Relaxed structures from a DFT study of phenol adsorbed on bare RuAl(110)

They can include metastable forms and reference structures, such as a clean host or a free molecule. Learned potentials proposed many of the starting structures, and made any amorphous part.

A slab (Al32C6H6ORu32), relaxed in r2SCAN+rVV10 with the first 32 atoms held:
77
Lattice="11.9071 0 0 -5.9535 8.4196 0 0 0 27" pbc="T T F"
Al 1.488 0 5
Al 4.465 0 5
Al 7.442 0 5
Al 10.419 0 5
Ru 0 2.105 5
Ru 2.977 2.105 5
Ru 5.954 2.105 5
Ru 8.93 2.105 5
Al -1.488 4.21 5
Al 1.488 4.21 5
Al 4.465 4.21 5
Al 7.442 4.21 5
Ru -2.977 6.315 5
Ru 0 6.315 5
Ru 2.977 6.315 5
Ru 5.954 6.315 5
Ru 0 0 7.105
Ru 2.977 0 7.105
Ru 5.954 0 7.105
Ru 8.93 0 7.105
Al -1.488 2.105 7.105
Al 1.488 2.105 7.105
Al 4.465 2.105 7.105
Al 7.442 2.105 7.105
Ru -2.977 4.21 7.105
Ru 0 4.21 7.105
Ru 2.977 4.21 7.105
Ru 5.954 4.21 7.105
Al -4.465 6.315 7.105
Al -1.488 6.315 7.105
Al 1.488 6.315 7.105
Al 4.465 6.315 7.105
Al 1.483 0.008 9.185
Al 4.469 0.009 9.185
Al 10.413 0.005 9.201
Ru -0.006 2.108 9.198
Ru 2.976 2.11 9.19
Ru 5.954 2.095 9.193
Ru 8.934 2.095 9.201
Al -1.486 4.205 9.205
Al 1.489 4.196 9.205
Al 4.471 4.201 9.194
Al 7.446 4.207 9.187
Ru -2.987 6.32 9.182
Ru -0.01 6.314 9.186
Ru 2.981 6.309 9.197
Ru 5.969 6.317 9.175
Al 7.445 0.004 9.276
Al 7.447 2.124 11.235
Al -1.49 6.319 11.243
Al 1.466 6.306 11.158
Al 4.487 6.33 11.21
Al 1.489 2.062 11.273
Al 4.477 2.099 11.257
Al 10.41 2.107 11.281
Ru 2.994 4.147 11.312
Ru -2.979 4.237 11.288
Ru 0.03 4.184 11.327
Ru 5.966 4.238 11.282
Al -4.468 6.33 11.302
Ru -2.975 8.407 11.256
Ru 5.948 8.416 11.283
Ru 5.928 0.011 11.448
Ru 2.968 8.41 11.501
C 0.823 5.989 13.379
C 0.011 7.215 13.392
C 6.622 0.055 13.516
C 8.081 0.128 13.527
C 2.198 6.084 13.544
C 2.903 7.338 13.539
O 2.89 4.901 13.639
H 0.345 5.015 13.554
H 3.848 5.073 13.645
H -0.983 7.111 13.814
H 6.086 0.864 13.999
H 8.518 0.999 14.003
H 3.891 7.347 13.987

A slab (Al32C6H6ORu32), relaxed in r2SCAN+rVV10 with the first 32 atoms held:
77
Lattice="11.9071 0 0 -5.9535 8.4196 0 0 0 27" pbc="T T F"
Al 1.488 0 5
Al 4.465 0 5
Al 7.442 0 5
Al 10.419 0 5
Ru 0 2.105 5
Ru 2.977 2.105 5
Ru 5.954 2.105 5
Ru 8.93 2.105 5
Al -1.488 4.21 5
Al 1.488 4.21 5
Al 4.465 4.21 5
Al 7.442 4.21 5
Ru -2.977 6.315 5
Ru 0 6.315 5
Ru 2.977 6.315 5
Ru 5.954 6.315 5
Ru 0 0 7.105
Ru 2.977 0 7.105
Ru 5.954 0 7.105
Ru 8.93 0 7.105
Al -1.488 2.105 7.105
Al 1.488 2.105 7.105
Al 4.465 2.105 7.105
Al 7.442 2.105 7.105
Ru -2.977 4.21 7.105
Ru 0 4.21 7.105
Ru 2.977 4.21 7.105
Ru 5.954 4.21 7.105
Al -4.465 6.315 7.105
Al -1.488 6.315 7.105
Al 1.488 6.315 7.105
Al 4.465 6.315 7.105
Al 1.485 0 9.181
Al 4.465 0.001 9.181
Al 7.44 0.003 9.175
Al 10.422 0.001 9.184
Ru -0.007 2.113 9.181
Ru 2.97 2.113 9.204
Ru 5.957 2.12 9.209
Ru 8.939 2.109 9.177
Al -1.49 4.211 9.195
Al 1.503 4.209 9.223
Al 7.429 4.209 9.234
Ru -2.967 6.31 9.175
Ru -0.005 6.311 9.183
Ru 2.966 6.306 9.197
Ru 5.962 6.298 9.202
Al 4.456 4.209 9.253
Al 4.459 2.094 11.208
Al 7.466 2.131 11.245
Al -4.436 6.302 11.243
Al 4.469 6.33 11.172
Ru 0.002 0.024 11.284
Ru 8.918 0.028 11.274
Al -1.485 2.11 11.29
Al 1.467 2.119 11.256
Ru -2.947 4.21 11.299
Ru -0.021 4.217 11.287
Al -1.489 6.314 11.287
Al 1.481 6.298 11.268
Ru -2.981 8.395 11.273
Ru 0.014 8.394 11.271
Ru 2.976 4.205 11.501
Ru 5.934 4.219 11.525
C 5.163 3.016 13.382
C 3.684 3.105 13.387
C 5.312 5.43 13.424
H 5.585 2.049 13.649
C 5.958 4.169 13.637
C 3.852 5.516 13.575
H 3.801 7.438 13.628
H 3.16 2.209 13.702
C 3.055 4.358 13.671
H 5.851 6.328 13.713
O 3.315 6.68 14.016
H 6.929 4.107 14.11
H 2.087 4.42 14.149

A slab (Al32C6H6ORu32), relaxed in r2SCAN+rVV10 with the first 32 atoms held:
77
Lattice="11.9071 0 0 -5.9535 8.4196 0 0 0 27" pbc="T T F"
Al 1.488 0 5
Al 4.465 0 5
Al 7.442 0 5
Al 10.419 0 5
Ru 0 2.105 5
Ru 2.977 2.105 5
Ru 5.954 2.105 5
Ru 8.93 2.105 5
Al -1.488 4.21 5
Al 1.488 4.21 5
Al 4.465 4.21 5
Al 7.442 4.21 5
Ru -2.977 6.315 5
Ru 0 6.315 5
Ru 2.977 6.315 5
Ru 5.954 6.315 5
Ru 0 0 7.105
Ru 2.977 0 7.105
Ru 5.954 0 7.105
Ru 8.93 0 7.105
Al -1.488 2.105 7.105
Al 1.488 2.105 7.105
Al 4.465 2.105 7.105
Al 7.442 2.105 7.105
Ru -2.977 4.21 7.105
Ru 0 4.21 7.105
Ru 2.977 4.21 7.105
Ru 5.954 4.21 7.105
Al -4.465 6.315 7.105
Al -1.488 6.315 7.105
Al 1.488 6.315 7.105
Al 4.465 6.315 7.105
Al 1.48 0.016 9.19
Al 4.452 0.009 9.186
Al 7.436 -0.001 9.227
Al 10.417 0.006 9.214
Ru -0.006 2.127 9.208
Ru 2.976 2.118 9.186
Ru 5.959 2.087 9.202
Ru 8.932 2.094 9.192
Al -1.5 4.205 9.197
Al 1.482 4.205 9.245
Al 4.471 4.196 9.207
Al 7.444 4.2 9.197
Ru -2.993 6.32 9.18
Ru -0.014 6.313 9.201
Ru 2.995 6.303 9.165
Ru 5.969 6.314 9.171
Al 1.55 6.317 11.135
Al -1.519 6.324 11.21
Al 4.502 6.332 11.208
Ru 2.951 0.026 11.264
Ru 8.915 0.005 11.332
Al -1.481 2.102 11.279
Al 1.474 2.112 11.258
Al 4.485 2.094 11.258
Al 7.433 2.115 11.269
Ru 3.01 4.17 11.34
Ru 5.963 4.224 11.285
Ru 8.925 4.191 11.276
Al -4.458 6.311 11.293
Ru -5.942 8.414 11.297
Ru -0.034 8.382 11.445
Ru -0.026 4.276 11.482
C -0.708 7.102 13.248
C -0.728 5.586 13.261
C 0.539 7.788 13.442
C 0.5 4.878 13.502
C 1.774 7.017 13.482
C 1.721 5.628 13.559
O 2.847 4.848 13.669
H -1.614 5.17 13.733
H -1.582 7.547 13.715
H 2.718 7.535 13.679
H 3.642 5.398 13.752
H 6.49 0.304 13.994
H 0.488 3.944 14.056

A slab (Al32C6H6ORu32), relaxed in r2SCAN+rVV10 with the first 32 atoms held:
77
Lattice="11.9071 0 0 -5.9535 8.4196 0 0 0 27" pbc="T T F"
Al 1.488 0 5
Al 4.465 0 5
Al 7.442 0 5
Al 10.419 0 5
Ru 0 2.105 5
Ru 2.977 2.105 5
Ru 5.954 2.105 5
Ru 8.93 2.105 5
Al -1.488 4.21 5
Al 1.488 4.21 5
Al 4.465 4.21 5
Al 7.442 4.21 5
Ru -2.977 6.315 5
Ru 0 6.315 5
Ru 2.977 6.315 5
Ru 5.954 6.315 5
Ru 0 0 7.105
Ru 2.977 0 7.105
Ru 5.954 0 7.105
Ru 8.93 0 7.105
Al -1.488 2.105 7.105
Al 1.488 2.105 7.105
Al 4.465 2.105 7.105
Al 7.442 2.105 7.105
Ru -2.977 4.21 7.105
Ru 0 4.21 7.105
Ru 2.977 4.21 7.105
Ru 5.954 4.21 7.105
Al -4.465 6.315 7.105
Al -1.488 6.315 7.105
Al 1.488 6.315 7.105
Al 4.465 6.315 7.105
Ru -0.013 2.103 9.179
Ru 2.955 2.105 9.173
Ru 5.976 2.107 9.175
Ru 8.94 2.099 9.179
Al -1.493 4.211 9.191
Al 1.486 4.218 9.194
Al 7.456 4.222 9.197
Ru -2.97 6.321 9.194
Ru -0.002 6.315 9.198
Ru 2.975 6.3 9.203
Ru 5.95 6.299 9.21
Al -4.464 8.406 9.203
Al -1.487 8.404 9.215
Al 1.484 8.404 9.2
Al 4.465 8.412 9.189
Al 4.462 4.217 9.265
Al 4.464 2.074 11.064
Al 1.47 2.115 11.236
Al 7.461 2.119 11.24
Ru -0.008 0.02 11.283
Ru 8.931 0.017 11.279
Al -1.495 2.112 11.299
Ru -2.974 4.212 11.288
Ru -0.004 4.201 11.268
Al -4.457 6.32 11.256
Al -1.486 6.308 11.284
Al 1.491 6.303 11.274
Al 4.455 6.333 11.257
Ru -2.971 8.416 11.353
Ru 0 8.416 11.356
Ru 2.984 4.188 11.473
Ru 5.953 4.183 11.465
C 3.754 1.526 13.122
C 5.18 1.519 13.106
C 3.02 2.782 13.312
C 5.927 2.778 13.278
H 3.237 0.569 13.361
H 5.693 0.564 13.367
C 3.737 4.008 13.502
C 5.196 4.003 13.493
H 2.037 2.69 13.763
H 6.884 2.682 13.786
H 6.681 5.088 14.038
H 3.282 4.794 14.095
O 5.745 5.003 14.272

A slab (Al32C6H6ORu32), relaxed in rev-vdW-DF2 with the first 32 atoms held:
77
Lattice="11.9714 0 0 -5.9857 8.465 0 0 0 27.1458" pbc="T T F"
Al 1.496 0 5.027
Al 4.489 0 5.027
Al 7.482 0 5.027
Al 10.475 0 5.027
Ru 0 2.116 5.027
Ru 2.993 2.116 5.027
Ru 5.986 2.116 5.027
Ru 8.978 2.116 5.027
Al -1.496 4.233 5.027
Al 1.496 4.233 5.027
Al 4.489 4.233 5.027
Al 7.482 4.233 5.027
Ru -2.993 6.349 5.027
Ru 0 6.349 5.027
Ru 2.993 6.349 5.027
Ru 5.986 6.349 5.027
Ru 0 0 7.143
Ru 2.993 0 7.143
Ru 5.986 0 7.143
Ru 8.978 0 7.143
Al -1.496 2.116 7.143
Al 1.496 2.116 7.143
Al 4.489 2.116 7.143
Al 7.482 2.116 7.143
Ru -2.993 4.233 7.143
Ru 0 4.233 7.143
Ru 2.993 4.233 7.143
Ru 5.986 4.233 7.143
Al -4.489 6.349 7.143
Al -1.496 6.349 7.143
Al 1.496 6.349 7.143
Al 4.489 6.349 7.143
Al 1.494 0.009 9.227
Al 4.503 0.008 9.236
Al 10.464 0.005 9.245
Ru -0.006 2.118 9.244
Ru 2.995 2.12 9.242
Ru 5.981 2.109 9.241
Ru 8.983 2.106 9.246
Al -1.5 4.231 9.239
Al 1.502 4.222 9.237
Al 4.491 4.23 9.239
Al 7.485 4.231 9.228
Ru -0.006 6.348 9.237
Ru 2.992 6.348 9.246
Ru -3.002 6.357 9.232
Ru 6.001 6.354 9.225
Al 7.482 0.004 9.323
Al 7.482 2.134 11.305
Ru 0.02 4.188 11.334
Ru -2.996 4.256 11.328
Ru 5.995 4.26 11.324
Al -1.493 6.343 11.326
Al 1.472 6.339 11.261
Al 4.503 6.362 11.286
Ru -2.984 8.447 11.303
Ru 5.984 8.462 11.32
Al 1.505 2.067 11.363
Al 4.504 2.111 11.355
Al 10.461 2.113 11.364
Ru 2.995 4.178 11.353
Al -4.492 6.363 11.39
Ru 5.966 0.009 11.505
Ru 2.995 8.463 11.534
C 6.713 0.184 13.588
C 8.178 0.241 13.582
C 0.862 6.161 13.597
C 0.061 7.386 13.553
C 2.961 7.488 13.617
H 3.897 5.194 13.736
C 2.243 6.234 13.692
O 2.927 5.04 13.795
H 0.372 5.19 13.76
H 6.19 1.029 14.043
H 8.63 1.129 14.031
H -0.949 7.317 13.963
H 3.963 7.51 14.054

A slab (Al32C6H6ORu32), relaxed in vdW-DF2 with the first 32 atoms held:
77
Lattice="12.2309 0 0 -6.1155 8.6486 0 0 0 27.7344" pbc="T T F"
Al 1.528 0 5.136
Al 4.586 0 5.136
Al 7.644 0 5.136
Al 10.702 0 5.136
Ru 0 2.162 5.136
Ru 3.058 2.162 5.136
Ru 6.116 2.162 5.136
Ru 9.173 2.162 5.136
Al -1.529 4.324 5.136
Al 1.529 4.324 5.136
Al 4.586 4.324 5.136
Al 7.644 4.324 5.136
Ru -3.058 6.487 5.136
Ru 0 6.487 5.136
Ru 3.058 6.487 5.136
Ru 6.116 6.487 5.136
Ru 0 0 7.298
Ru 3.058 0 7.298
Ru 6.116 0 7.298
Ru 9.173 0 7.298
Al -1.528 2.162 7.298
Al 1.529 2.162 7.298
Al 4.586 2.162 7.298
Al 7.644 2.162 7.298
Ru -3.058 4.324 7.298
Ru 0 4.324 7.298
Ru 3.058 4.324 7.298
Ru 6.116 4.324 7.298
Al -4.586 6.487 7.298
Al -1.528 6.487 7.298
Al 1.529 6.487 7.298
Al 4.586 6.487 7.298
Al 1.53 0.002 9.43
Al 4.59 0.001 9.439
Al 7.646 0.001 9.445
Al 10.695 0.001 9.444
Ru 0.001 2.162 9.439
Ru 3.058 2.163 9.44
Ru 6.112 2.16 9.437
Ru 9.175 2.159 9.438
Al -1.531 4.324 9.43
Al 1.531 4.324 9.432
Al 4.586 4.325 9.435
Al 7.645 4.324 9.431
Ru -3.059 6.489 9.438
Ru -0.004 6.489 9.432
Ru 3.059 6.489 9.432
Ru 6.119 6.49 9.434
Ru 0.008 0.002 11.581
Ru 3.054 0 11.58
Ru 6.112 0.009 11.596
Ru 9.167 0.002 11.614
Al 1.531 2.163 11.616
Al 4.586 2.168 11.615
Al 7.643 2.183 11.584
Al 10.7 2.16 11.609
Ru -3.053 4.33 11.582
Ru -0.003 4.32 11.577
Ru 3.057 4.324 11.589
Ru 6.114 4.334 11.581
Al -4.586 6.485 11.617
Al -1.528 6.489 11.604
Al 1.522 6.481 11.568
Al 4.59 6.491 11.581
H 8.814 1.309 14.842
H 4.042 5.561 14.845
C 8.334 0.341 14.921
C 3.009 7.832 14.928
H 4.088 7.904 14.857
C 6.938 0.253 15.038
H 6.333 1.15 15.042
O 3.107 5.386 15.048
C 2.392 6.574 15.06
C 1.001 6.478 15.189
C 0.223 7.642 15.179
H 0.546 5.5 15.282
H -0.853 7.564 15.276
